Relaxed surfaces of NiTa2Se6 (P-3m1)

Miller indices refer to the conventional cell with roughly a = 3.5 Å, c = 17.9 Å. A slab's termination, or an adsorbate's site, needn't be the most stable one. Unless it was free, the lattice is the bulk crystal's, which may come from another functional.

A (0001) slab (1 Ni, 6 Se and 2 Ta atoms, net moment 1.4 μB), relaxed in r2SCAN+rVV10:
9
Lattice="3.4704 0 0 -1.7352 3.0055 0 0 0 30.0196" pbc="T T F"
Se 0 2.004 7.405
Ta 0 0 9.07
Se 0 2.004 10.722
Se 1.735 1.002 13.758
Ni 0 0 15.01
Se 0 2.004 16.262
Se 1.735 1.002 19.298
Ta 0 0 20.949
Se 1.735 1.002 22.615
